Relaxed crystal structures

OsO3 (P6/mmm), relaxed in r2SCAN:
{"group": "P6/mmm", "cell": {"a": 7.251, "c": 3.716}, "sites": [["Os", "3f", 0.5, 0, 0], ["O", "3g", 0.5, 0, 0.5], ["O", "6l", 0.2101, 0.4202, 0]]}

OsO3 (Pmmm), relaxed in r2SCAN:
{"group": "Pmmm", "cell": {"a": 7.307, "b": 9.919, "c": 3.724}, "sites": [["Os", "1a", 0, 0, 0], ["Os", "4y", 0.2491, 0.3149, 0], ["O", "1c", 0, 0, 0.5], ["O", "4z", 0.2497, 0.3151, 0.5], ["O", "2m", 0, 0.3646, 0], ["O", "2o", 0.5, 0.2763, 0], ["O", "4y", 0.1843, 0.1346, 0], ["O", "2k", 0.303, 0.5, 0]]}

NaOs2O6 (Fm-3m), relaxed in r2SCAN:
{"group": "Fm-3m", "cell": {"a": 7.559}, "sites": [["Na", "4a", 0, 0, 0], ["Os", "8c", 0.25, 0.25, 0.25], ["O", "24d", 0, 0.25, 0.25]]}
